Relaxed point defects in B12SiC2 (Cm)

Each is one defect in a periodic cell, named by the atoms that it adds and removes. Nearby atoms may have rearranged, and its site needn't be the most stable one. Unless it was free, the lattice is the bulk crystal's, which may come from another functional.

One Si vacancy (B96C16Si7, charge +2), loosely relaxed in r2SCAN:
119
Lattice="-8.8927 -5.6982 -0.0002 8.8927 -5.6982 0.0002 -5.7198 0 9.4186" pbc="T T T"
B 4.446 -8.542 0.011
B 4.448 -2.854 0.01
B 0.895 -9.878 0.58
B 0.909 -7.202 0.58
B -3.538 -7.044 0.596
B 5.351 -7.035 0.588
B -3.539 -4.355 0.594
B 5.351 -4.362 0.587
B 0.908 -4.196 0.583
B 0.899 -1.523 0.578
B -0.57 -10.461 1.444
B -0.566 -0.933 1.446
B -1.997 -9.519 1.539
B -4.989 -7.63 1.468
B -1.982 -7.582 1.544
B 3.902 -7.614 1.464
B -6.434 -6.683 1.549
B 2.463 -6.67 1.536
B -0.54 -6.619 1.455
B -0.543 -4.776 1.456
B -6.438 -4.724 1.548
B 2.461 -4.733 1.534
B -4.988 -3.763 1.469
B -1.98 -3.823 1.547
B 3.903 -3.778 1.463
B -1.999 -1.886 1.536
B 0.957 -7.176 2.349
B -3.491 -10.03 2.363
B -7.939 -7.209 2.361
B -3.488 -7.069 2.365
B -3.488 -4.329 2.365
B -7.944 -4.192 2.364
B 0.956 -4.223 2.351
B -3.49 -1.368 2.363
B -8.718 -5.701 2.651
B -4.355 -8.551 2.837
B 0.097 -5.7 2.829
B -4.353 -2.845 2.837
B -2.597 -8.559 2.931
B 1.859 -5.699 2.921
B -2.596 -2.84 2.933
B -7.039 -5.7 2.957
C 0.825 -8.536 3.242
C -3.611 -5.7 3.243
C 0.823 -2.863 3.242
C 5.358 -5.7 3.281
B -0.5 -8.583 3.823
B -4.939 -5.699 3.817
B 3.987 -5.7 3.824
B -0.501 -2.815 3.826
C -1.843 -8.616 4.393
C -6.285 -5.7 4.389
C 2.632 -5.699 4.373
C -1.844 -2.781 4.394
Si -5.288 -8.543 4.528
Si -0.828 -5.701 4.528
Si -5.286 -2.859 4.525
B 1.586 -8.545 4.693
B -11.768 -5.701 4.747
B -2.862 -5.7 4.703
B 1.583 -2.854 4.696
B -1.997 -9.865 5.34
B -1.939 -7.225 5.3
B -6.397 -7.033 5.287
B 2.497 -7.038 5.28
B -6.393 -4.365 5.284
B 2.497 -4.359 5.281
B -1.942 -4.173 5.298
B -2 -1.521 5.335
B -7.865 -7.596 6.118
B 1.035 -7.622 6.143
B -7.859 -3.797 6.114
B 1.037 -3.775 6.145
B -3.43 -10.483 6.19
B -4.861 -9.5 6.241
B -4.853 -7.575 6.243
B -3.399 -6.621 6.155
B -3.401 -4.773 6.153
B -0.405 -4.728 6.247
B -4.848 -3.826 6.244
B -4.863 -1.9 6.238
B -3.428 -0.906 6.195
B -9.321 -6.67 6.296
B -0.4 -6.674 6.251
B -9.323 -4.724 6.303
B -6.371 -10.025 7.057
B -10.821 -7.175 7.104
B -1.906 -7.178 7.07
B -6.362 -7.058 7.059
B -6.358 -4.342 7.056
B -10.82 -4.22 7.11
B -1.908 -4.218 7.068
B -6.369 -1.369 7.055
B -7.245 -8.532 7.525
B -2.776 -5.697 7.533
B -7.246 -2.865 7.521
B -5.477 -8.535 7.637
B -11.679 -5.695 7.558
B -1.018 -5.697 7.641
B -5.473 -2.86 7.635
B -9.925 -5.697 7.67
C -6.478 -5.698 7.949
C 2.393 -5.7 7.947
C -2.035 -8.541 7.969
C -2.034 -2.851 7.966
B -3.375 -8.536 8.536
B -7.795 -5.697 8.55
B 1.05 -5.699 8.504
B -3.377 -2.859 8.53
C -4.722 -8.546 9.096
C -9.146 -5.7 9.111
C -0.273 -5.699 9.105
C -4.722 -2.856 9.096
Si -8.143 -8.549 9.242
Si -3.691 -5.7 9.239
Si -8.143 -2.853 9.243
Si -12.603 -5.701 9.269
B -5.716 -5.698 9.416
B 3.156 -5.7 9.403

One Si vacancy (B96C16Si7, charge -2, atomic moments summing to 1.2 μB), loosely relaxed in r2SCAN:
119
Lattice="-8.8927 -5.6982 -0.0002 8.8927 -5.6982 0.0002 -5.7198 0 9.4186" pbc="T T T"
B -0.015 -5.698 -0.001
B 4.437 -2.85 0.002
B 0.004 -0.002 -0.001
B 0.907 -9.894 0.587
B 0.91 -7.204 0.591
B -3.549 -7.037 0.59
B 5.355 -7.042 0.581
B -3.547 -4.352 0.593
B 5.354 -4.348 0.583
B 0.906 -4.191 0.591
B 0.904 -1.502 0.587
B -0.551 -10.476 1.46
B -1.987 -9.511 1.534
B -4.998 -7.629 1.464
B -1.988 -7.576 1.541
B 3.9 -7.615 1.455
B -6.441 -6.669 1.543
B 2.458 -6.666 1.549
B -0.543 -6.614 1.462
B -0.544 -4.775 1.464
B -6.442 -4.732 1.541
B 2.457 -4.734 1.547
B -4.996 -3.759 1.462
B -1.985 -3.818 1.544
B 3.903 -3.773 1.461
B -1.988 -1.886 1.528
B -0.55 -0.914 1.463
B -3.486 -10.031 2.351
B -7.951 -7.168 2.368
B 0.946 -7.182 2.369
B -3.495 -7.072 2.361
B -3.494 -4.318 2.361
B -7.954 -4.228 2.366
B 0.95 -4.214 2.372
B -3.487 -1.359 2.353
B -4.356 -8.555 2.837
B -8.822 -5.698 2.824
B 0.099 -5.696 2.841
B -4.355 -2.835 2.832
B -2.593 -8.555 2.933
B -7.074 -5.701 2.942
B -2.592 -2.83 2.934
B 1.872 -5.699 2.951
C 0.816 -8.556 3.249
C -3.627 -5.694 3.244
C 5.319 -5.691 3.212
C 0.829 -2.842 3.254
B -0.514 -8.654 3.846
B -4.968 -5.704 3.802
B -0.491 -2.735 3.858
B 4.093 -5.705 3.975
C -1.857 -8.585 4.401
C -6.297 -5.707 4.391
C 2.656 -5.702 4.396
C -1.84 -2.791 4.393
Si -0.84 -5.693 4.532
Si -5.284 -2.853 4.538
Si -5.279 -8.554 4.55
B -2.849 -11.365 4.72
B -7.302 -8.541 4.716
B -2.861 -5.694 4.706
B -7.309 -2.861 4.702
B -1.981 -9.973 5.266
B -1.947 -7.224 5.286
B -6.41 -7.045 5.298
B 2.493 -7.043 5.296
B -6.401 -4.365 5.287
B 2.5 -4.362 5.304
B -1.945 -4.155 5.29
B -1.893 -1.401 5.287
B -7.883 -3.81 6.129
B -3.408 -0.915 6.138
B -3.425 -10.466 6.176
B -7.881 -7.611 6.17
B 1.034 -7.634 6.154
B -0.405 -6.674 6.241
B -9.304 -6.631 6.23
B -3.399 -6.619 6.161
B -9.316 -4.832 6.186
B -3.401 -4.771 6.159
B -0.404 -4.724 6.243
B 1.044 -3.768 6.167
B -4.844 -1.898 6.249
B -4.849 -9.511 6.276
B -4.856 -7.57 6.253
B -4.853 -3.831 6.251
B -10.781 -4.233 7.019
B -6.359 -10.024 7.073
B -10.77 -7.168 7.064
B -1.91 -7.181 7.061
B -6.368 -7.066 7.066
B -6.373 -4.345 7.057
B -1.911 -4.213 7.064
B -6.361 -1.383 7.062
B -7.226 -8.545 7.538
B -11.684 -5.702 7.528
B -2.773 -5.697 7.536
B -7.241 -2.868 7.522
B -9.921 -5.716 7.638
B -1.015 -5.697 7.632
B -5.476 -2.862 7.64
B -5.469 -8.54 7.65
C -2.031 -8.553 7.94
C -6.517 -5.704 7.963
C 2.408 -5.707 7.953
C -2.043 -2.854 7.958
B -7.902 -5.708 8.446
B -3.368 -8.573 8.504
B 1.078 -5.699 8.527
B -3.381 -2.835 8.515
C -4.703 -8.546 9.106
C -9.186 -5.69 9.126
C -0.262 -5.694 9.098
C -4.718 -2.85 9.104
Si -8.149 -8.537 9.244
Si -12.581 -5.701 9.238
Si -3.7 -5.699 9.247
Si -8.149 -2.862 9.242
B -1.282 -8.544 9.414

One Si vacancy (B96C16Si7, charge -4), loosely relaxed in r2SCAN:
119
Lattice="-8.8927 -5.6982 -0.0002 8.8927 -5.6982 0.0002 -5.7198 0 9.4186" pbc="T T T"
B 0.01 -11.36 0.002
B -0.028 -5.685 0.007
B 0.961 -9.858 0.535
B 0.893 -7.184 0.614
B -3.575 -7.03 0.594
B 5.349 -7.037 0.585
B -3.53 -4.344 0.577
B 5.355 -4.339 0.569
B 0.912 -4.163 0.612
B 0.861 -1.447 0.649
B -0.518 -10.382 1.394
B -4.976 -3.756 1.44
B -1.98 -9.459 1.498
B -5.029 -7.626 1.472
B -2.004 -7.567 1.541
B 3.887 -7.613 1.455
B -0.557 -6.599 1.478
B -0.545 -4.757 1.472
B -6.4 -4.724 1.484
B -1.979 -3.807 1.545
B 3.898 -3.774 1.46
B -0.577 -0.804 1.528
B 2.431 -6.661 1.566
B -6.483 -6.641 1.575
B 2.442 -4.713 1.567
B -1.993 -1.849 1.552
B -3.474 -10.03 2.334
B 1.061 -9.824 2.287
B -3.491 -4.32 2.35
B 0.9 -7.196 2.427
B -8.021 -7.06 2.449
B -3.509 -7.082 2.362
B 0.914 -4.158 2.404
B -3.504 -1.361 2.354
B -4.355 -8.562 2.828
B -4.365 -2.842 2.826
B -2.584 -8.578 2.944
B 0.095 -5.671 2.854
B -7.093 -5.619 2.935
B -8.897 -5.35 2.919
B -2.604 -2.85 2.937
B 1.871 -5.686 2.972
C -3.635 -5.7 3.24
C 5.328 -5.689 3.188
C 0.845 -8.586 3.267
C 0.762 -2.757 3.307
B -0.478 -9.404 3.791
B -4.979 -5.688 3.794
B 4.165 -5.698 4.05
B -0.555 -2.579 4
C -1.816 -8.698 4.345
C -6.3 -5.678 4.393
C 2.686 -5.699 4.405
C -1.919 -2.888 4.406
Si -5.277 -8.561 4.54
Si -0.842 -5.747 4.522
Si -5.28 -2.857 4.55
B -7.301 -8.523 4.712
B -2.856 -5.74 4.701
B -7.303 -2.865 4.689
B -2.852 -0.026 4.718
B -1.883 -7.338 5.235
B -1.903 -1.455 5.238
B -1.955 -10.003 5.28
B -6.399 -7.035 5.285
B 2.512 -7.046 5.299
B 2.496 -4.36 5.303
B -6.396 -4.349 5.308
B -1.972 -4.219 5.287
B -3.375 -6.671 6.141
B -9.303 -6.63 6.14
B -3.393 -0.968 6.13
B -3.409 -10.484 6.168
B -7.869 -7.603 6.156
B -4.851 -7.58 6.241
B 1.057 -7.641 6.154
B -0.388 -6.706 6.233
B -9.312 -4.803 6.187
B -3.402 -4.821 6.168
B -0.414 -4.744 6.229
B -7.876 -3.785 6.159
B 1.039 -3.764 6.161
B -4.845 -9.517 6.272
B -4.842 -3.845 6.268
B -4.824 -1.919 6.264
B -10.758 -7.204 7.011
B -1.896 -7.223 7.039
B -10.781 -4.255 7.03
B -6.364 -10.013 7.071
B -6.362 -7.054 7.058
B -6.366 -4.332 7.071
B -1.919 -4.253 7.061
B -6.342 -1.38 7.062
B -7.231 -8.532 7.532
B -11.678 -5.754 7.514
B -2.77 -5.744 7.536
B -7.216 -2.85 7.537
B -5.468 -8.526 7.642
B -9.908 -5.714 7.609
B -1.011 -5.723 7.619
B -5.456 -2.851 7.662
C -2.021 -8.572 7.948
C -2.056 -2.883 7.939
C -6.533 -5.695 7.967
C 2.414 -5.7 7.951
B -7.958 -5.688 8.374
B -3.356 -8.558 8.504
B 1.085 -5.696 8.527
B -3.386 -2.796 8.521
C -4.693 -8.494 9.084
C -9.202 -5.698 9.125
C -0.259 -5.695 9.09
C -4.72 -2.798 9.147
Si -8.175 -8.506 9.229
Si -12.573 -5.714 9.221
Si -3.71 -5.692 9.265
Si -8.128 -2.843 9.252
B -1.269 -8.54 9.41
B -1.309 -2.848 9.413

One Si vacancy (B96C16Si7, charge +1, atomic moments summing to 0.7 μB), loosely relaxed in r2SCAN:
119
Lattice="-8.8927 -5.6982 -0.0002 8.8927 -5.6982 0.0002 -5.7198 0 9.4186" pbc="T T T"
B 4.443 -8.545 0.001
B 4.443 -2.851 0.009
B 0.9 -9.88 0.582
B 0.912 -7.202 0.584
B -3.54 -7.04 0.596
B 5.349 -7.035 0.583
B -3.54 -4.352 0.597
B 5.349 -4.356 0.588
B 0.906 -4.196 0.583
B 0.899 -1.518 0.581
B -0.57 -10.46 1.444
B -0.566 -0.93 1.449
B -2.001 -9.514 1.541
B -4.991 -7.628 1.469
B -1.985 -7.579 1.544
B 3.899 -7.616 1.458
B -6.436 -6.678 1.549
B 2.461 -6.668 1.54
B -0.543 -6.617 1.456
B -0.544 -4.774 1.457
B -6.44 -4.726 1.55
B 2.46 -4.732 1.536
B -4.989 -3.761 1.467
B -1.981 -3.815 1.547
B 3.901 -3.773 1.464
B -2.003 -1.884 1.533
B -3.493 -10.028 2.361
B -7.938 -7.206 2.365
B 0.952 -7.175 2.354
B -3.49 -7.067 2.365
B -3.488 -4.321 2.366
B -7.947 -4.192 2.366
B 0.957 -4.222 2.354
B -3.495 -1.361 2.36
B -8.726 -5.7 2.66
B -4.357 -8.549 2.84
B 0.094 -5.696 2.83
B -4.354 -2.84 2.834
B -2.597 -8.554 2.932
B 1.856 -5.698 2.929
B -2.594 -2.828 2.936
B -7.042 -5.702 2.959
C 0.814 -8.537 3.247
C -3.613 -5.694 3.243
C 0.835 -2.861 3.248
C 5.323 -5.693 3.263
B -0.517 -8.588 3.83
B -4.94 -5.702 3.821
B 3.981 -5.704 3.841
B -0.484 -2.804 3.839
C -1.855 -8.602 4.402
C -6.285 -5.709 4.393
C 2.62 -5.7 4.384
C -1.829 -2.761 4.392
Si -5.281 -8.55 4.542
Si -0.833 -5.691 4.53
Si -5.285 -2.856 4.525
B -2.875 -11.354 4.737
B 1.583 -8.551 4.695
B -7.303 -8.549 4.711
B -2.86 -5.692 4.704
B -2.031 -9.91 5.294
B -1.944 -7.218 5.292
B -6.401 -7.042 5.298
B 2.491 -7.043 5.284
B -6.39 -4.368 5.282
B 2.496 -4.361 5.294
B -1.938 -4.154 5.298
B -1.928 -1.462 5.329
B 1.03 -7.631 6.145
B -7.867 -3.815 6.106
B -3.445 -10.484 6.205
B -7.863 -7.612 6.154
B -4.852 -7.575 6.25
B -0.402 -6.672 6.244
B -3.4 -6.618 6.156
B -3.399 -4.767 6.154
B -0.402 -4.723 6.247
B -4.848 -3.826 6.244
B 1.041 -3.771 6.161
B -4.852 -1.899 6.232
B -3.412 -0.899 6.162
B -4.861 -9.51 6.263
B -9.302 -6.671 6.3
B -9.311 -4.814 6.255
B -6.367 -10.028 7.069
B -10.797 -7.171 7.109
B -1.907 -7.177 7.062
B -6.361 -7.066 7.068
B -6.362 -4.347 7.053
B -10.8 -4.232 7.058
B -1.908 -4.213 7.067
B -6.366 -1.378 7.054
B -7.231 -8.542 7.537
B -11.679 -5.698 7.549
B -2.774 -5.696 7.532
B -7.249 -2.874 7.516
B -5.47 -8.541 7.646
B -1.017 -5.696 7.637
B -5.476 -2.861 7.632
B -9.927 -5.719 7.672
C -2.024 -8.553 7.944
C -6.485 -5.702 7.954
C 2.395 -5.709 7.951
C -2.043 -2.853 7.968
B -3.363 -8.551 8.516
B -7.816 -5.7 8.532
B 1.051 -5.7 8.505
B -3.385 -2.857 8.525
C -4.704 -8.545 9.1
C -9.154 -5.693 9.118
C -0.274 -5.694 9.103
C -4.727 -2.853 9.098
Si -8.146 -8.545 9.244
Si -3.692 -5.7 9.241
Si -8.146 -2.855 9.239
Si -12.596 -5.7 9.261
B -5.72 -5.698 9.417
B 3.16 -5.7 9.406

One Si vacancy (B96C16Si7, charge -1, atomic moments summing to 0.6 μB), loosely relaxed in r2SCAN:
119
Lattice="-8.8927 -5.6982 -0.0002 8.8927 -5.6982 0.0002 -5.7198 0 9.4186" pbc="T T T"
B -0.012 -5.698 0
B 4.432 -2.85 0.003
B 0.902 -9.888 0.589
B 0.91 -7.203 0.594
B -3.552 -7.034 0.585
B 5.348 -7.042 0.584
B -3.55 -4.356 0.588
B 5.347 -4.349 0.587
B 0.904 -4.192 0.594
B 0.9 -1.509 0.59
B -0.572 -10.459 1.453
B -2.004 -9.501 1.541
B -4.999 -7.627 1.465
B -1.993 -7.572 1.539
B 3.894 -7.617 1.458
B -6.445 -6.671 1.548
B -0.547 -6.614 1.462
B -0.55 -4.775 1.463
B -6.449 -4.732 1.546
B 2.452 -4.729 1.55
B -4.997 -3.761 1.464
B -1.99 -3.82 1.543
B 3.897 -3.771 1.465
B -2.005 -1.897 1.534
B -0.568 -0.93 1.457
B 2.455 -6.666 1.552
B -3.494 -10.027 2.357
B -7.943 -7.197 2.378
B 0.943 -7.178 2.37
B -3.499 -7.066 2.359
B -3.497 -4.322 2.36
B -7.952 -4.199 2.376
B 0.943 -4.214 2.374
B -3.496 -1.362 2.357
B -8.751 -5.699 2.694
B -4.361 -8.549 2.839
B 0.091 -5.695 2.843
B -4.361 -2.84 2.832
B -2.601 -8.541 2.936
B 1.863 -5.696 2.95
B -2.601 -2.842 2.937
B -7.052 -5.7 2.964
C -3.622 -5.694 3.246
C 5.324 -5.691 3.226
C 0.805 -8.549 3.263
C 0.82 -2.845 3.27
B -4.947 -5.704 3.829
B -0.528 -8.606 3.861
B 4.061 -5.705 3.933
B -0.501 -2.771 3.882
C -1.87 -8.553 4.403
C -6.29 -5.709 4.401
C 2.647 -5.702 4.392
C -1.855 -2.82 4.391
Si -0.843 -5.69 4.541
Si -5.279 -2.852 4.538
Si -5.273 -8.557 4.554
B -2.793 -11.353 4.697
B -7.295 -8.546 4.723
B -2.861 -5.692 4.715
B -7.304 -2.855 4.706
B -1.964 -9.943 5.258
B -1.96 -7.209 5.293
B -6.404 -7.05 5.306
B 2.497 -7.041 5.295
B -6.396 -4.362 5.292
B 2.502 -4.364 5.305
B -1.957 -4.164 5.299
B -1.856 -1.433 5.281
B -7.875 -3.809 6.126
B -3.378 -0.916 6.118
B -3.405 -10.459 6.168
B -7.869 -7.617 6.177
B 1.035 -7.632 6.154
B -9.301 -6.666 6.215
B -0.406 -6.673 6.247
B -3.404 -6.616 6.169
B -9.32 -4.816 6.156
B -3.405 -4.772 6.168
B -0.405 -4.724 6.249
B 1.045 -3.769 6.17
B -4.834 -1.891 6.239
B -4.844 -9.521 6.272
B -4.852 -7.575 6.258
B -4.85 -3.829 6.254
B -10.787 -4.226 7.01
B -6.357 -10.028 7.075
B -10.777 -7.176 7.064
B -1.913 -7.18 7.065
B -6.361 -7.07 7.073
B -6.369 -4.343 7.059
B -1.914 -4.214 7.07
B -6.356 -1.38 7.061
B -7.22 -8.549 7.543
B -11.672 -5.702 7.514
B -2.776 -5.697 7.543
B -7.239 -2.867 7.522
B -9.908 -5.722 7.614
B -1.019 -5.697 7.637
B -5.472 -2.856 7.639
B -5.463 -8.549 7.652
C -2.029 -8.556 7.938
C -6.505 -5.704 7.962
C 2.4 -5.71 7.959
C -2.047 -2.855 7.962
B -3.365 -8.572 8.505
B -7.881 -5.708 8.457
B 1.055 -5.701 8.509
B -3.384 -2.839 8.518
C -4.701 -8.548 9.111
C -9.178 -5.69 9.11
C -0.271 -5.694 9.106
C -4.722 -2.847 9.108
Si -8.154 -8.537 9.24
Si -12.584 -5.702 9.238
Si -8.153 -2.862 9.236
Si -3.699 -5.698 9.253
B -1.287 -8.547 9.415
B 3.164 -5.7 9.417

One Si vacancy (B96C16Si7, charge -3, atomic moments summing to 0.6 μB), loosely relaxed in r2SCAN:
119
Lattice="-8.8927 -5.6982 -0.0002 8.8927 -5.6982 0.0002 -5.7198 0 9.4186" pbc="T T T"
B -0.027 -5.697 0.003
B 0.91 -9.896 0.587
B 0.902 -7.206 0.604
B -3.555 -7.037 0.582
B 5.354 -7.049 0.582
B -3.554 -4.36 0.582
B 5.355 -4.348 0.581
B 0.903 -4.188 0.605
B 0.911 -1.5 0.587
B -0.55 -10.475 1.459
B -1.986 -9.503 1.533
B -5.002 -7.631 1.457
B -1.994 -7.572 1.539
B 3.895 -7.617 1.457
B -6.443 -6.668 1.537
B -0.549 -6.613 1.47
B -0.55 -4.776 1.471
B -6.445 -4.733 1.534
B -5.001 -3.761 1.457
B -1.993 -3.828 1.543
B 3.897 -3.775 1.459
B -1.988 -1.9 1.533
B -0.548 -0.917 1.46
B 2.447 -6.67 1.563
B 2.444 -4.729 1.562
B -3.486 -10.033 2.348
B -3.489 -1.366 2.349
B -7.95 -7.166 2.371
B 0.929 -7.193 2.393
B -3.503 -7.074 2.355
B -3.503 -4.324 2.355
B -7.951 -4.23 2.37
B 0.924 -4.198 2.397
B -4.361 -8.557 2.829
B -8.823 -5.698 2.819
B -4.362 -2.84 2.828
B -2.6 -8.547 2.933
B -7.074 -5.698 2.939
B 0.094 -5.696 2.854
B -2.601 -2.852 2.934
B 1.876 -5.697 2.97
C -3.633 -5.7 3.245
C 5.332 -5.699 3.19
C 0.8 -8.579 3.275
C 0.794 -2.812 3.281
B -4.971 -5.701 3.807
B -0.527 -8.734 3.913
B -0.528 -2.635 3.939
B 4.164 -5.696 4.043
C -1.885 -8.548 4.396
C -6.3 -5.699 4.395
C 2.687 -5.699 4.401
C -1.892 -2.857 4.399
Si -5.278 -8.553 4.546
Si -0.849 -5.7 4.539
Si -5.278 -2.849 4.545
B -7.299 -8.536 4.713
B -11.694 -5.702 4.691
B -2.867 -5.701 4.715
B -7.299 -2.861 4.713
B -1.901 -9.971 5.248
B -1.905 -1.434 5.244
B -1.964 -7.221 5.293
B -6.403 -7.043 5.297
B 2.503 -7.037 5.302
B -6.401 -4.356 5.297
B 2.504 -4.361 5.302
B -1.967 -4.181 5.293
B -3.386 -10.454 6.125
B -9.301 -6.617 6.148
B -9.306 -4.784 6.15
B -3.388 -0.94 6.128
B -7.876 -7.605 6.16
B 1.043 -7.63 6.162
B -0.407 -6.676 6.246
B -3.405 -6.618 6.174
B -3.407 -4.78 6.174
B -0.41 -4.727 6.243
B -7.873 -3.791 6.159
B 1.046 -3.766 6.164
B -4.831 -9.508 6.264
B -4.855 -7.569 6.254
B -4.852 -3.832 6.257
B -4.836 -1.895 6.257
B -10.764 -7.176 7.01
B -10.764 -4.224 7.012
B -6.35 -10.02 7.068
B -1.916 -7.183 7.068
B -6.365 -7.062 7.065
B -6.366 -4.336 7.065
B -1.916 -4.219 7.068
B -6.352 -1.378 7.067
B -7.224 -8.543 7.535
B -11.674 -5.7 7.498
B -7.224 -2.855 7.535
B -5.464 -8.541 7.648
B -9.905 -5.696 7.593
B -2.777 -5.7 7.551
B -1.017 -5.7 7.635
B -5.463 -2.857 7.647
C -2.038 -8.552 7.945
C -2.034 -2.851 7.945
C -6.529 -5.7 7.964
C 2.413 -5.7 7.953
B -7.95 -5.704 8.379
B -3.373 -8.574 8.506
B 1.081 -5.699 8.526
B -3.368 -2.825 8.51
C -4.706 -8.544 9.111
C -9.201 -5.699 9.115
C -0.258 -5.699 9.099
C -4.705 -2.851 9.108
Si -8.15 -8.532 9.241
Si -12.573 -5.701 9.22
Si -8.15 -2.869 9.241
Si -3.708 -5.7 9.264
B -1.287 -8.546 9.413
B -14.605 -5.698 9.417
B -1.286 -2.851 9.414

One B vacancy (B95C16Si8, charge +3), loosely relaxed in r2SCAN:
119
Lattice="-8.8927 -5.6982 -0.0002 8.8927 -5.6982 0.0002 -5.7198 0 9.4186" pbc="T T T"
B 4.434 -8.543 0.004
B 0.002 -5.699 -0.001
B 4.439 -2.856 0
B 0.911 -9.888 0.576
B 0.905 -7.201 0.587
B -3.539 -7.029 0.596
B 5.323 -7.031 0.591
B -3.545 -4.37 0.599
B 5.33 -4.362 0.587
B 0.903 -4.196 0.585
B 0.912 -1.513 0.563
B -0.594 -10.407 1.335
B -0.592 -1.001 1.316
B -4.995 -7.637 1.471
B 3.882 -7.624 1.463
B -0.549 -6.616 1.455
B -6.445 -4.757 1.547
B -0.554 -4.775 1.455
B -4.996 -3.756 1.477
B 3.887 -3.769 1.46
B -2.017 -9.526 1.574
B -2.005 -7.552 1.557
B 2.449 -6.67 1.556
B -6.434 -6.64 1.55
B 2.446 -4.732 1.551
B -2.001 -3.845 1.56
B -2.022 -1.88 1.577
B 1.024 -1.603 2.333
B -3.524 -10.031 2.36
B 1.004 -9.818 2.35
B 0.941 -7.172 2.356
B -3.513 -7.056 2.376
B -3.512 -4.34 2.377
B 0.941 -4.226 2.352
B -3.525 -1.364 2.363
B -4.367 -8.548 2.839
B 0.075 -5.697 2.84
B -4.368 -2.845 2.841
B -2.612 -8.527 2.943
B 1.841 -5.698 2.941
B -2.614 -2.867 2.946
B -7.024 -5.691 2.965
C 5.258 -5.697 3.241
C 0.829 -8.558 3.271
C -3.653 -5.697 3.271
C 0.83 -2.835 3.272
B -0.518 -8.519 3.827
B -4.994 -5.697 3.831
B 3.917 -5.698 3.809
B -0.52 -2.875 3.826
C -1.858 -8.524 4.389
C -6.355 -5.698 4.406
C 2.588 -5.698 4.398
C -1.858 -2.871 4.391
Si -5.265 -8.554 4.548
Si -9.665 -5.693 4.482
Si -0.841 -5.7 4.545
Si -5.27 -2.847 4.545
B -7.291 -8.551 4.726
B -2.869 -5.698 4.725
B 6.06 -5.694 4.654
B -7.293 -2.842 4.724
B -1.924 -9.875 5.257
B -1.962 -7.199 5.304
B -6.384 -7.048 5.309
B 2.494 -7.034 5.297
B 2.494 -4.362 5.296
B -6.387 -4.348 5.307
B -1.963 -4.197 5.305
B -1.919 -1.518 5.252
B -3.383 -10.468 6.139
B -3.377 -0.916 6.14
B -4.834 -9.524 6.246
B -7.834 -7.626 6.171
B 1.045 -7.619 6.174
B -9.254 -6.675 6.222
B -3.403 -6.614 6.178
B -3.406 -4.777 6.177
B -9.26 -4.724 6.217
B -7.831 -3.761 6.173
B 1.047 -3.768 6.172
B -4.835 -1.879 6.241
B -4.838 -7.573 6.257
B -0.397 -6.672 6.257
B -0.401 -4.727 6.254
B -4.837 -3.828 6.257
B -10.772 -7.186 7.044
B -10.777 -4.205 7.046
B -6.347 -10.026 7.068
B -1.906 -7.176 7.07
B -6.342 -7.066 7.077
B -6.342 -4.33 7.076
B -1.908 -4.218 7.07
B -6.345 -1.367 7.069
B -7.212 -8.544 7.549
B -11.626 -5.697 7.487
B -2.772 -5.697 7.549
B -7.211 -2.849 7.549
B -5.451 -8.549 7.642
B -9.879 -5.697 7.628
B -1.018 -5.697 7.641
B -5.45 -2.849 7.641
C -2.023 -8.551 7.948
C -2.019 -2.838 7.948
C -6.462 -5.698 7.952
C 2.387 -5.697 7.956
B -3.365 -8.541 8.51
B -7.784 -5.697 8.533
B 1.012 -5.7 8.463
B -3.362 -2.857 8.504
C -4.704 -8.55 9.108
C -9.133 -5.697 9.091
C -0.285 -5.7 9.115
C -4.701 -2.855 9.101
Si -12.58 -5.702 9.221
Si -8.134 -8.551 9.25
Si -3.692 -5.701 9.251
Si -8.137 -2.851 9.252
B 3.172 -5.699 9.393
